Relaxed structures from a DFT study of these cases:
- bis(ethylcyclopentadienyl)ruthenium adsorbed on a full inhibitor layer of C6H6 (bound by C6H6 → C6H6*; 2.5 per nm²) on bare Ru(0001)
- the reaction Ru(EtCp)2 → C14H17Ru* + H* (by C-H scission; Ru(EtCp)2 = bis(ethylcyclopentadienyl)ruthenium) at a full inhibitor layer of C6H6 (bound by C6H6 → C6H6*; 2.5 per nm²) on bare Ru(0001)
- bis(ethylcyclopentadienyl)ruthenium adsorbed on a full inhibitor layer of C6H6 (bound by C6H6 → C6H6*; 2.5 per nm²), less one molecule per cell, on bare Ru(0001)
- the reaction Ru(EtCp)2 → C14H17Ru* + H* (by C-H scission; Ru(EtCp)2 = bis(ethylcyclopentadienyl)ruthenium) at a full inhibitor layer of C6H6 (bound by C6H6 → C6H6*; 2.5 per nm²), less one molecule per cell, on bare Ru(0001)

They can include metastable forms and reference structures, such as a clean host or a free molecule. Learned potentials proposed many of the starting structures, and made any amorphous part.

A slab (C38H42Ru101), relaxed in r2SCAN+rVV10 with the first 50 atoms held:
181
Lattice="13.485 0 0 -6.7425 11.6784 0 0 0 30" pbc="T T F"
Ru 0 1.557 6
Ru 2.697 1.557 6
Ru 5.394 1.557 6
Ru 8.091 1.557 6
Ru 10.788 1.557 6
Ru -1.349 3.893 6
Ru 1.348 3.893 6
Ru 4.045 3.893 6
Ru 6.742 3.893 6
Ru 9.439 3.893 6
Ru -2.697 6.229 6
Ru 0 6.229 6
Ru 2.697 6.229 6
Ru 5.394 6.229 6
Ru 8.091 6.229 6
Ru -4.046 8.564 6
Ru -1.349 8.564 6
Ru 1.348 8.564 6
Ru 4.045 8.564 6
Ru 6.742 8.564 6
Ru -5.394 10.9 6
Ru -2.697 10.9 6
Ru 0 10.9 6
Ru 2.697 10.9 6
Ru 5.394 10.9 6
Ru 1.348 0.779 8.126
Ru 4.045 0.779 8.126
Ru 6.742 0.779 8.126
Ru 9.439 0.779 8.126
Ru 12.136 0.779 8.126
Ru 0 3.114 8.126
Ru 2.697 3.114 8.126
Ru 5.394 3.114 8.126
Ru 8.091 3.114 8.126
Ru 10.788 3.114 8.126
Ru -1.349 5.45 8.126
Ru 1.348 5.45 8.126
Ru 4.045 5.45 8.126
Ru 6.742 5.45 8.126
Ru 9.439 5.45 8.126
Ru -2.697 7.786 8.126
Ru 0 7.786 8.126
Ru 2.697 7.786 8.126
Ru 5.394 7.786 8.126
Ru 8.091 7.786 8.126
Ru -4.046 10.121 8.126
Ru -1.349 10.121 8.126
Ru 1.348 10.121 8.126
Ru 4.045 10.121 8.126
Ru 6.742 10.121 8.126
Ru 5.39 1.546 10.245
Ru 2.704 1.552 10.226
Ru 10.788 1.567 10.228
Ru -1.351 3.888 10.24
Ru 1.351 3.897 10.244
Ru 9.453 3.894 10.24
Ru 0.011 6.222 10.234
Ru 5.387 6.238 10.243
Ru -4.04 8.561 10.248
Ru -1.359 8.556 10.235
Ru 1.347 8.578 10.235
Ru 4.052 8.565 10.239
Ru 6.733 8.559 10.227
Ru -5.394 10.903 10.25
Ru -2.701 10.904 10.24
Ru 2.694 10.899 10.245
Ru 5.398 10.898 10.249
Ru -0.003 1.555 10.25
Ru 8.097 1.572 10.26
Ru 4.057 3.881 10.261
Ru 6.742 3.893 10.267
Ru -2.709 6.237 10.254
Ru 2.697 6.211 10.254
Ru 8.075 6.225 10.261
Ru 0.013 10.906 10.254
Ru 1.33 0.748 12.267
Ru 6.786 0.769 12.274
Ru 9.443 0.799 12.28
Ru 12.172 0.772 12.268
Ru 0.033 3.058 12.338
Ru 2.719 3.095 12.277
Ru 1.323 5.397 12.342
Ru 4.022 5.418 12.275
Ru -1.378 5.495 12.341
Ru 9.426 5.486 12.274
Ru 2.67 7.731 12.335
Ru -2.729 7.832 12.348
Ru 0.001 7.784 12.254
Ru 8.07 7.775 12.278
Ru -4.108 10.123 12.342
Ru -1.293 10.121 12.338
Ru 1.407 10.119 12.338
Ru 6.728 10.15 12.266
Ru 4.079 10.17 12.342
Ru 4.019 0.744 12.366
Ru 5.406 3.062 12.397
Ru 8.137 3.144 12.387
Ru 10.838 3.107 12.367
Ru 6.696 5.469 12.401
Ru 5.377 7.827 12.367
C -1.946 3.484 14.429
C 0.65 4.979 14.421
C 3.416 7.541 14.445
C 4.707 8.234 14.433
C -2.757 8.648 14.424
C 2.091 9.685 14.405
C -1.5 10.839 14.449
C -2.726 11.642 14.432
C 6.274 2.543 14.473
C -0.648 2.814 14.463
C 7.704 2.795 14.497
C 0.585 3.519 14.462
C 5.345 3.621 14.515
C 8.174 4.137 14.475
C -1.876 4.947 14.451
C 5.841 4.987 14.488
C 7.24 5.25 14.512
C -0.643 5.657 14.455
C 2.172 8.229 14.452
C -3.983 9.445 14.468
C -1.515 9.417 14.457
C 4.614 9.694 14.473
C 3.371 10.383 14.458
C -3.964 10.866 14.469
H 5.943 1.582 14.838
H -0.628 1.772 14.776
H 1.479 2.985 14.78
H 9.173 4.32 14.843
H -2.749 5.494 14.797
H 3.395 6.507 14.778
H -0.665 6.683 14.81
H 1.3 7.686 14.805
H -4.894 8.947 14.792
H -0.621 8.911 14.809
H 5.493 10.243 14.805
H -0.585 11.316 14.791
H -4.867 11.383 14.789
H 3.355 11.423 14.772
H 8.341 2.022 14.913
H 4.355 3.45 14.926
H 5.183 5.758 14.859
H 7.592 6.193 14.92
H 4.016 0.866 15.046
H 10.759 3.028 15.042
H 1.45 5.434 15.008
H -2.768 7.725 15.007
H 1.27 10.144 14.956
H 5.495 7.803 15.052
H 11.23 1.08 16.004
H 1.906 10.99 16.817
C 8.514 0.341 17.115
C 11.032 1.008 17.082
H 6.289 0.54 17.338
C 9.579 1.281 17.319
C 7.27 0.989 17.398
H 4.498 11.646 17.351
H -1.635 2.979 17.479
H -0.47 1.672 17.644
C 8.975 2.517 17.725
C 11.974 1.948 17.82
C 7.558 2.337 17.776
H 6.832 3.09 18.041
H 9.501 3.43 17.959
H 0.644 9.61 18.387
H 11.782 1.92 18.894
H 0.981 7.953 18.917
Ru 8.501 0.962 19.187
C 0.831 8.979 19.258
H 2.947 9.367 19.418
H -0.067 8.992 19.877
C 2.047 9.475 20.031
C 1.951 10.9 20.482
H 4.096 11.535 20.532
C 9.801 0.105 20.702
H -0.245 11.243 20.777
C 0.764 11.621 20.834
H 2.2 8.838 20.911
C 9.301 1.356 21.178
C 7.879 1.255 21.259
H 9.892 2.223 21.432
H 7.204 2.032 21.584

A slab (C38H42Ru101), relaxed in r2SCAN+rVV10 with the first 50 atoms held:
181
Lattice="13.485 0 0 -6.7425 11.6784 0 0 0 30" pbc="T T F"
Ru 0 1.557 6
Ru 2.697 1.557 6
Ru 5.394 1.557 6
Ru 8.091 1.557 6
Ru 10.788 1.557 6
Ru -1.349 3.893 6
Ru 1.348 3.893 6
Ru 4.045 3.893 6
Ru 6.742 3.893 6
Ru 9.439 3.893 6
Ru -2.697 6.229 6
Ru 0 6.229 6
Ru 2.697 6.229 6
Ru 5.394 6.229 6
Ru 8.091 6.229 6
Ru -4.046 8.564 6
Ru -1.349 8.564 6
Ru 1.348 8.564 6
Ru 4.045 8.564 6
Ru 6.742 8.564 6
Ru -5.394 10.9 6
Ru -2.697 10.9 6
Ru 0 10.9 6
Ru 2.697 10.9 6
Ru 5.394 10.9 6
Ru 1.348 0.779 8.126
Ru 4.045 0.779 8.126
Ru 6.742 0.779 8.126
Ru 9.439 0.779 8.126
Ru 12.136 0.779 8.126
Ru 0 3.114 8.126
Ru 2.697 3.114 8.126
Ru 5.394 3.114 8.126
Ru 8.091 3.114 8.126
Ru 10.788 3.114 8.126
Ru -1.349 5.45 8.126
Ru 1.348 5.45 8.126
Ru 4.045 5.45 8.126
Ru 6.742 5.45 8.126
Ru 9.439 5.45 8.126
Ru -2.697 7.786 8.126
Ru 0 7.786 8.126
Ru 2.697 7.786 8.126
Ru 5.394 7.786 8.126
Ru 8.091 7.786 8.126
Ru -4.046 10.121 8.126
Ru -1.349 10.121 8.126
Ru 1.348 10.121 8.126
Ru 4.045 10.121 8.126
Ru 6.742 10.121 8.126
Ru 5.39 1.546 10.245
Ru -0.002 1.555 10.249
Ru 2.704 1.552 10.226
Ru 10.788 1.568 10.228
Ru -1.351 3.889 10.239
Ru 1.353 3.898 10.243
Ru 9.453 3.894 10.24
Ru 0.011 6.222 10.235
Ru 5.387 6.237 10.243
Ru -4.04 8.561 10.248
Ru -1.358 8.555 10.236
Ru 1.347 8.577 10.235
Ru 4.052 8.565 10.238
Ru 6.734 8.559 10.227
Ru -2.701 10.904 10.241
Ru 2.693 10.899 10.243
Ru 5.399 10.898 10.249
Ru 8.096 1.572 10.26
Ru 4.058 3.881 10.263
Ru 6.742 3.893 10.268
Ru -2.709 6.237 10.255
Ru 2.697 6.212 10.255
Ru 8.075 6.225 10.261
Ru -5.394 10.903 10.25
Ru 0.013 10.907 10.253
Ru 1.331 0.748 12.267
Ru 6.786 0.77 12.275
Ru 9.443 0.798 12.279
Ru 12.175 0.775 12.267
Ru 0.034 3.061 12.332
Ru 2.719 3.096 12.278
Ru 1.324 5.4 12.343
Ru 4.023 5.419 12.276
Ru -1.378 5.494 12.342
Ru 9.426 5.486 12.274
Ru 2.671 7.734 12.338
Ru -2.728 7.832 12.347
Ru 0.001 7.784 12.256
Ru 8.07 7.775 12.279
Ru -4.108 10.123 12.342
Ru -1.293 10.122 12.338
Ru 1.409 10.122 12.34
Ru 4.08 10.174 12.338
Ru 6.728 10.151 12.267
Ru 4.019 0.743 12.368
Ru 5.406 3.061 12.4
Ru 8.138 3.144 12.39
Ru 10.841 3.107 12.367
Ru 6.696 5.469 12.402
Ru 5.376 7.825 12.364
C -1.94 3.467 14.43
C 0.648 4.982 14.422
C 4.708 8.226 14.427
C -2.761 8.643 14.424
C 2.117 9.723 14.403
C -1.506 10.834 14.45
C -2.732 11.636 14.434
C 6.278 2.534 14.48
C -0.635 2.807 14.452
C 7.709 2.791 14.497
C 0.594 3.522 14.454
C 5.347 3.611 14.518
C 8.175 4.138 14.472
C -1.879 4.931 14.453
C 5.839 4.979 14.488
C 7.237 5.248 14.513
C -0.651 5.65 14.458
C 3.407 7.554 14.451
C 2.175 8.265 14.454
C -3.987 9.44 14.468
C -1.52 9.411 14.457
C 4.64 9.687 14.451
C 3.409 10.402 14.455
C -3.97 10.862 14.472
H 5.948 1.574 14.848
H -0.603 1.768 14.766
H 1.489 2.992 14.773
H 9.176 4.324 14.835
H -2.753 5.474 14.803
H 3.371 6.524 14.795
H -0.679 6.675 14.817
H 1.295 7.738 14.813
H -4.898 8.941 14.792
H -0.625 8.907 14.809
H 5.535 10.214 14.774
H -0.592 11.309 14.796
H -4.871 11.377 14.798
H 3.411 11.436 14.793
H 8.358 2.019 14.895
H 4.36 3.438 14.934
H 5.176 5.747 14.859
H 7.585 6.19 14.925
H 1.444 5.442 15.01
H -2.773 7.721 15.008
H 5.492 7.79 15.05
H 1.312 10.191 14.969
H 4.011 0.858 15.051
H 10.781 2.998 15.055
H 11.831 0.372 16.022
H 8.068 0.29 16.604
H 6.934 9.616 16.733
C 11.931 0.566 17.079
H 8.479 2.91 17.113
H 4.451 9.536 17.066
H 0.458 9.688 17.135
H -1.276 2.787 17.165
H 2.211 9.5 17.207
H 6.444 8.095 17.494
C 8.27 0.724 17.573
C 6.498 9.177 17.634
C 12.134 1.843 17.683
C 8.491 2.112 17.839
C 1.289 9.389 17.779
C 5.111 9.767 17.906
H 1.159 8.331 18.014
C 5.167 11.246 18.107
Ru 10.269 0.987 18.431
H 7.181 9.382 18.461
C 8.338 0.006 18.81
H 4.673 9.296 18.792
C 1.326 10.229 19.046
C 12.235 1.646 19.093
C 8.698 2.259 19.242
C 12.101 0.248 19.351
H 0.366 10.138 19.569
H 2.081 9.837 19.733
C 8.609 0.965 19.836
H -1.088 2.416 19.83
H 8.879 3.187 19.762
H 5.406 11.453 20.32
H 8.703 0.742 20.888

A slab (C38H42Ru101), relaxed in r2SCAN+rVV10 with the first 50 atoms held:
181
Lattice="13.485 0 0 -6.7425 11.6784 0 0 0 30" pbc="T T F"
Ru 0 1.557 6
Ru 2.697 1.557 6
Ru 5.394 1.557 6
Ru 8.091 1.557 6
Ru 10.788 1.557 6
Ru -1.349 3.893 6
Ru 1.348 3.893 6
Ru 4.045 3.893 6
Ru 6.742 3.893 6
Ru 9.439 3.893 6
Ru -2.697 6.229 6
Ru 0 6.229 6
Ru 2.697 6.229 6
Ru 5.394 6.229 6
Ru 8.091 6.229 6
Ru -4.046 8.564 6
Ru -1.349 8.564 6
Ru 1.348 8.564 6
Ru 4.045 8.564 6
Ru 6.742 8.564 6
Ru -5.394 10.9 6
Ru -2.697 10.9 6
Ru 0 10.9 6
Ru 2.697 10.9 6
Ru 5.394 10.9 6
Ru 1.348 0.779 8.126
Ru 4.045 0.779 8.126
Ru 6.742 0.779 8.126
Ru 9.439 0.779 8.126
Ru 12.136 0.779 8.126
Ru 0 3.114 8.126
Ru 2.697 3.114 8.126
Ru 5.394 3.114 8.126
Ru 8.091 3.114 8.126
Ru 10.788 3.114 8.126
Ru -1.349 5.45 8.126
Ru 1.348 5.45 8.126
Ru 4.045 5.45 8.126
Ru 6.742 5.45 8.126
Ru 9.439 5.45 8.126
Ru -2.697 7.786 8.126
Ru 0 7.786 8.126
Ru 2.697 7.786 8.126
Ru 5.394 7.786 8.126
Ru 8.091 7.786 8.126
Ru -4.046 10.121 8.126
Ru -1.349 10.121 8.126
Ru 1.348 10.121 8.126
Ru 4.045 10.121 8.126
Ru 6.742 10.121 8.126
Ru 2.699 1.545 10.24
Ru 10.772 1.548 10.238
Ru 0.003 1.562 10.242
Ru 5.385 1.558 10.241
Ru -1.352 3.91 10.25
Ru 1.351 3.899 10.237
Ru 4.058 3.906 10.248
Ru 9.422 3.897 10.237
Ru -2.697 6.232 10.25
Ru 0.006 6.229 10.243
Ru 2.696 6.223 10.249
Ru 8.089 6.24 10.244
Ru -4.045 8.564 10.236
Ru -1.355 8.565 10.239
Ru 1.349 8.562 10.249
Ru 4.048 8.566 10.226
Ru -2.698 10.892 10.249
Ru 2.69 10.901 10.243
Ru 8.101 1.548 10.264
Ru 6.75 3.89 10.264
Ru 5.393 6.231 10.256
Ru 6.747 8.564 10.257
Ru -5.388 10.908 10.267
Ru 0.004 10.897 10.265
Ru 5.389 10.903 10.26
Ru 1.322 0.829 12.349
Ru 4.077 0.777 12.277
Ru 6.709 0.803 12.3
Ru 12.143 0.784 12.273
Ru -0.039 3.139 12.324
Ru 2.766 3.122 12.337
Ru 5.436 3.12 12.284
Ru 8.056 3.139 12.306
Ru 10.751 3.154 12.276
Ru 4.099 5.425 12.292
Ru 6.771 5.431 12.294
Ru 9.419 5.443 12.272
Ru -1.362 5.456 12.27
Ru 0.003 7.781 12.278
Ru 2.686 7.776 12.333
Ru 5.426 7.772 12.348
Ru 8.108 7.766 12.284
Ru 1.336 10.121 12.305
Ru 4.051 10.169 12.334
Ru 6.733 10.158 12.299
Ru 1.343 5.422 12.359
Ru -2.698 7.72 12.394
Ru -4.093 10.142 12.405
Ru -1.303 10.113 12.409
Ru 9.46 0.862 12.484
H 1.364 11.677 13.302
H 11.313 3.172 14.183
C 1.349 1.668 14.412
C 9.472 1.83 14.37
C 0.124 2.458 14.431
C 0.135 3.882 14.45
C 2.594 3.859 14.447
C 1.37 4.657 14.43
C 4.269 7.253 14.443
C 2.874 9.288 14.402
C 5.326 9.481 14.371
C 2.59 2.436 14.462
C 2.957 7.857 14.467
C -3.452 7.992 14.459
C -2.021 7.969 14.472
C 5.453 8.051 14.479
C -1.271 9.22 14.48
C -4.164 9.266 14.464
C 4.043 10.115 14.463
C -3.424 10.488 14.485
C -1.969 10.462 14.493
C 10.335 2.968 14.646
H 6.206 10.089 14.614
H 1.926 9.75 14.677
H -0.771 1.949 14.781
H 3.493 1.931 14.801
H 3.5 4.349 14.781
H -0.756 4.397 14.806
H 4.365 6.222 14.772
H -3.978 7.121 14.839
H 3.955 11.13 14.838
H 6.555 1.227 14.925
H -1.525 7.088 14.868
H 2.142 7.316 14.931
H 6.366 7.629 14.878
H -0.266 9.193 14.889
H -5.167 9.27 14.883
H -1.466 11.328 14.901
H -3.893 11.359 14.922
H 1.307 0.752 15.003
H 7.353 5.355 15.142
H 1.372 5.545 15.061
H 5.604 3.656 15.256
C 8.489 1.873 15.444
H 0.903 11.607 15.359
C 7.343 0.94 15.649
C 9.849 3.731 15.754
C 6.7 5.329 16.013
C 5.701 4.365 16.077
H 10.273 4.645 16.147
C 8.713 3.038 16.255
H 5.682 11.239 16.381
Ru 10.435 1.781 16.474
H 2.58 10.314 16.809
C 11.921 0.246 17.045
H 7.648 6.98 17.013
H 5.969 0.185 17.141
C 6.77 0.923 17.059
H -0.178 2.008 17.074
H 8.125 3.332 17.109
C 6.862 6.232 17.057
H 4.705 9.026 17.094
H 4.069 3.563 17.224
C 4.852 4.312 17.178
H 6.358 1.893 17.34
C 12.399 1.538 17.422
C 3.146 10.398 17.74
C 3.955 11.663 17.747
H 7.546 0.663 17.783
H 3.378 8.247 17.943
C 3.999 9.144 17.918
C 5.008 5.222 18.219
C 6.017 6.179 18.16
C 11.473 2.091 18.354
H 2.406 10.462 18.542
C 10.434 1.133 18.557
H 11.547 3.058 18.828
H 4.573 9.19 18.847
H 6.139 6.887 18.972
H 4.346 5.185 19.076
H 9.583 1.249 19.212

A slab (C38H42Ru101), relaxed in r2SCAN+rVV10 with the first 50 atoms held:
181
Lattice="13.485 0 0 -6.7425 11.6784 0 0 0 30" pbc="T T F"
Ru 0 1.557 6
Ru 2.697 1.557 6
Ru 5.394 1.557 6
Ru 8.091 1.557 6
Ru 10.788 1.557 6
Ru -1.349 3.893 6
Ru 1.348 3.893 6
Ru 4.045 3.893 6
Ru 6.742 3.893 6
Ru 9.439 3.893 6
Ru -2.697 6.229 6
Ru 0 6.229 6
Ru 2.697 6.229 6
Ru 5.394 6.229 6
Ru 8.091 6.229 6
Ru -4.046 8.564 6
Ru -1.349 8.564 6
Ru 1.348 8.564 6
Ru 4.045 8.564 6
Ru 6.742 8.564 6
Ru -5.394 10.9 6
Ru -2.697 10.9 6
Ru 0 10.9 6
Ru 2.697 10.9 6
Ru 5.394 10.9 6
Ru 1.348 0.779 8.126
Ru 4.045 0.779 8.126
Ru 6.742 0.779 8.126
Ru 9.439 0.779 8.126
Ru 12.136 0.779 8.126
Ru 0 3.114 8.126
Ru 2.697 3.114 8.126
Ru 5.394 3.114 8.126
Ru 8.091 3.114 8.126
Ru 10.788 3.114 8.126
Ru -1.349 5.45 8.126
Ru 1.348 5.45 8.126
Ru 4.045 5.45 8.126
Ru 6.742 5.45 8.126
Ru 9.439 5.45 8.126
Ru -2.697 7.786 8.126
Ru 0 7.786 8.126
Ru 2.697 7.786 8.126
Ru 5.394 7.786 8.126
Ru 8.091 7.786 8.126
Ru -4.046 10.121 8.126
Ru -1.349 10.121 8.126
Ru 1.348 10.121 8.126
Ru 4.045 10.121 8.126
Ru 6.742 10.121 8.126
Ru 2.699 1.543 10.237
Ru 10.774 1.545 10.237
Ru 0.002 1.563 10.242
Ru 5.383 1.558 10.238
Ru -1.346 3.91 10.249
Ru 1.351 3.9 10.243
Ru 9.42 3.896 10.237
Ru -2.696 6.231 10.248
Ru 0.008 6.229 10.241
Ru 8.089 6.241 10.242
Ru -4.044 8.563 10.234
Ru -1.352 8.564 10.237
Ru 4.049 8.567 10.227
Ru -2.697 10.891 10.247
Ru 2.69 10.9 10.241
Ru 8.102 1.551 10.264
Ru 4.056 3.905 10.25
Ru 6.748 3.894 10.26
Ru 2.693 6.221 10.251
Ru 5.393 6.235 10.261
Ru 1.349 8.562 10.251
Ru 6.746 8.564 10.26
Ru -5.391 10.906 10.266
Ru 0.004 10.897 10.269
Ru 5.388 10.903 10.262
Ru 1.317 0.824 12.347
Ru 4.071 0.774 12.275
Ru 6.705 0.793 12.295
Ru 12.14 0.779 12.276
Ru -0.041 3.137 12.338
Ru 2.766 3.119 12.339
Ru 5.43 3.134 12.276
Ru 8.06 3.14 12.31
Ru 10.759 3.154 12.262
Ru 4.1 5.425 12.292
Ru 6.769 5.432 12.293
Ru 9.418 5.448 12.269
Ru -1.355 5.458 12.267
Ru 0.008 7.778 12.279
Ru 2.686 7.776 12.332
Ru 8.111 7.765 12.286
Ru 1.339 10.126 12.308
Ru 4.044 10.172 12.336
Ru 6.733 10.156 12.303
Ru 1.35 5.419 12.373
Ru -2.691 7.718 12.388
Ru 5.433 7.776 12.361
Ru -4.091 10.139 12.397
Ru -1.302 10.109 12.407
Ru 9.445 0.869 12.482
H 1.372 11.668 13.325
H 11.314 3.143 14.201
C 9.328 2.014 14.26
C 1.317 1.611 14.42
C 1.432 4.605 14.44
C 4.211 7.235 14.439
C -3.448 7.985 14.445
C -4.159 9.258 14.449
C 2.91 9.336 14.403
C 5.377 9.41 14.404
H 6.351 1.598 14.507
C 2.579 2.343 14.455
C 0.117 2.441 14.453
C 2.633 3.765 14.464
C 0.173 3.866 14.465
C 2.928 7.898 14.464
C -2.018 7.96 14.467
C 5.436 7.976 14.507
C -1.267 9.211 14.48
C 4.12 10.104 14.466
C -3.419 10.48 14.473
C -1.964 10.454 14.491
C 10.279 3.081 14.565
H 4.249 6.189 14.736
H 1.99 9.842 14.693
H 6.275 9.978 14.669
H 3.472 1.809 14.777
H -0.79 1.959 14.812
H 3.561 4.213 14.807
H -0.702 4.408 14.82
H -3.981 7.119 14.825
H 4.072 11.125 14.832
H -1.524 7.078 14.864
H 2.086 7.394 14.924
H 6.329 7.504 14.903
H -0.259 9.183 14.884
H -5.152 9.262 14.888
H -3.892 11.343 14.92
H -1.461 11.319 14.902
H 1.259 0.698 15.015
H 1.463 5.494 15.071
C 8.244 2.238 15.22
H 7.282 0.356 15.328
C 7.011 1.413 15.385
C 9.761 3.962 15.567
H 10.24 4.855 15.946
C 8.509 3.429 15.975
Ru 10.099 2.02 16.438
H 12.268 0.002 16.475
C 6.213 1.7 16.648
H 5.795 2.709 16.632
H 5.379 1.001 16.745
H 7.862 3.85 16.73
H 1.197 10.9 16.848
H 3.53 9.946 16.876
C 11.657 0.616 17.121
H -0.653 2.522 17.264
H 6.84 1.603 17.538
C 11.963 1.945 17.545
H 7.126 7.227 17.472
H 6.133 9.494 17.52
C 7.766 8.096 17.57
C 7.209 9.371 17.595
C 10.428 0.204 17.731
H -3.907 6.945 17.651
C -4.341 7.938 17.672
H 1.281 9.366 17.727
C 1.608 10.407 17.73
C -5.455 10.487 17.725
C 3.129 10.493 17.731
C -3.519 9.053 17.792
C -4.076 10.326 17.821
H -5.89 11.479 17.759
H -2.443 8.931 17.855
H -3.436 11.196 17.915
C 10.906 2.374 18.406
C 9.962 1.305 18.512
H 3.516 9.985 18.624
H 1.176 10.889 18.61
H 10.834 3.334 18.895
H 9.062 1.32 19.107

A slab (C32H36Ru101), relaxed in r2SCAN+rVV10 with the first 50 atoms held:
169
Lattice="13.485 0 0 -6.7425 11.6784 0 0 0 27.5" pbc="T T F"
Ru 0 1.557 6
Ru 2.697 1.557 6
Ru 5.394 1.557 6
Ru 8.091 1.557 6
Ru 10.788 1.557 6
Ru -1.349 3.893 6
Ru 1.348 3.893 6
Ru 4.045 3.893 6
Ru 6.742 3.893 6
Ru 9.439 3.893 6
Ru -2.697 6.229 6
Ru 0 6.229 6
Ru 2.697 6.229 6
Ru 5.394 6.229 6
Ru 8.091 6.229 6
Ru -4.046 8.564 6
Ru -1.349 8.564 6
Ru 1.348 8.564 6
Ru 4.045 8.564 6
Ru 6.742 8.564 6
Ru -5.394 10.9 6
Ru -2.697 10.9 6
Ru 0 10.9 6
Ru 2.697 10.9 6
Ru 5.394 10.9 6
Ru 1.348 0.779 8.126
Ru 4.045 0.779 8.126
Ru 6.742 0.779 8.126
Ru 9.439 0.779 8.126
Ru 12.136 0.779 8.126
Ru 0 3.114 8.126
Ru 2.697 3.114 8.126
Ru 5.394 3.114 8.126
Ru 8.091 3.114 8.126
Ru 10.788 3.114 8.126
Ru -1.349 5.45 8.126
Ru 1.348 5.45 8.126
Ru 4.045 5.45 8.126
Ru 6.742 5.45 8.126
Ru 9.439 5.45 8.126
Ru -2.697 7.786 8.126
Ru 0 7.786 8.126
Ru 2.697 7.786 8.126
Ru 5.394 7.786 8.126
Ru 8.091 7.786 8.126
Ru -4.046 10.121 8.126
Ru -1.349 10.121 8.126
Ru 1.348 10.121 8.126
Ru 4.045 10.121 8.126
Ru 6.742 10.121 8.126
Ru -0.007 1.566 10.249
Ru 2.712 1.558 10.224
Ru 10.794 1.559 10.232
Ru -1.346 3.895 10.235
Ru 0.002 6.218 10.246
Ru 5.381 6.242 10.24
Ru -4.042 8.556 10.237
Ru -1.359 8.551 10.233
Ru 1.341 8.572 10.23
Ru 4.049 8.563 10.244
Ru 6.729 8.565 10.236
Ru -5.389 10.907 10.249
Ru -2.697 10.914 10.247
Ru 0.009 10.906 10.248
Ru 2.69 10.903 10.227
Ru 5.401 10.901 10.248
Ru 5.384 1.562 10.261
Ru 8.086 1.579 10.25
Ru 1.35 3.895 10.253
Ru 4.071 3.889 10.266
Ru 6.741 3.892 10.272
Ru 9.438 3.89 10.255
Ru -2.697 6.23 10.258
Ru 2.703 6.216 10.257
Ru 8.079 6.23 10.263
Ru 1.339 0.755 12.264
Ru 6.792 0.759 12.28
Ru 9.401 0.808 12.273
Ru 12.174 0.774 12.29
Ru 2.764 3.093 12.275
Ru 8.134 3.138 12.342
Ru 10.785 3.095 12.322
Ru 1.374 5.406 12.293
Ru 4.032 5.423 12.293
Ru 6.733 5.491 12.313
Ru 9.399 5.468 12.294
Ru 2.671 7.731 12.334
Ru -2.711 7.812 12.338
Ru -0.002 7.776 12.264
Ru 8.055 7.781 12.276
Ru -4.099 10.119 12.333
Ru -1.295 10.121 12.335
Ru 1.391 10.12 12.326
Ru 4.078 10.18 12.325
Ru 6.735 10.161 12.263
Ru 4.004 0.729 12.394
Ru 0.085 3.101 12.371
Ru -1.346 5.452 12.38
Ru 5.381 7.82 12.39
Ru 5.438 3.147 12.514
H 5.159 1.93 13.8
C -1.25 2.349 14.375
C 11.119 3.252 14.44
C 0.354 4.234 14.398
C 3.309 7.634 14.448
C 2.052 8.296 14.442
C 4.574 8.364 14.421
C -2.706 8.485 14.423
C -3.967 9.219 14.442
C -1.504 9.313 14.441
C 1.936 9.752 14.414
C 3.199 10.481 14.43
C -2.824 11.464 14.435
C 0.097 2.822 14.485
C -2.075 4.674 14.476
C -0.747 5.175 14.488
C 4.458 9.823 14.457
C -4.024 10.637 14.475
C -1.558 10.733 14.456
H 12.058 1.295 14.617
H 7.709 1.532 14.592
Ru 7.074 4.252 14.601
H 9.234 6.324 14.629
C 5.699 2.597 14.698
H 1.343 4.584 14.691
H -4.858 8.675 14.749
H 3.161 11.527 14.735
H 0.864 2.139 14.833
H 2.909 2.655 14.829
H 3.337 6.603 14.792
H 6.806 7.213 14.82
H 1.191 7.724 14.78
H -0.591 8.841 14.789
H 5.319 10.38 14.817
H -4.946 11.1 14.816
H -0.692 11.274 14.819
H 10.192 2.897 14.875
H -2.831 5.324 14.871
H -0.559 6.146 14.933
H -2.661 7.581 15.031
H 1.128 10.193 14.996
H 3.89 0.672 15.066
H 5.33 7.974 15.091
C 6.911 1.938 15.209
C 8.484 5.859 15.253
H 3.412 4.2 15.413
C 7.16 6.359 15.371
C 3.384 3.142 15.709
C 4.766 2.616 15.814
C 8.593 4.723 16.106
H 9.468 4.124 16.29
H 4.323 5.576 16.395
C 6.465 5.624 16.384
C 6.668 1.573 16.547
H 1.536 3.366 16.83
C 7.348 4.599 16.795
C 5.368 1.98 16.899
C 2.533 2.944 16.955
C 5.144 5.959 17.004
H 5.029 7.048 16.999
H 7.363 1.048 17.189
H 2.424 1.881 17.186
H 7.116 3.821 17.504
H 2.992 3.424 17.822
H 4.915 1.845 17.873
C 5.002 5.44 18.431
H 5.053 4.352 18.46
H 4.044 5.744 18.854
H 5.796 5.831 19.069
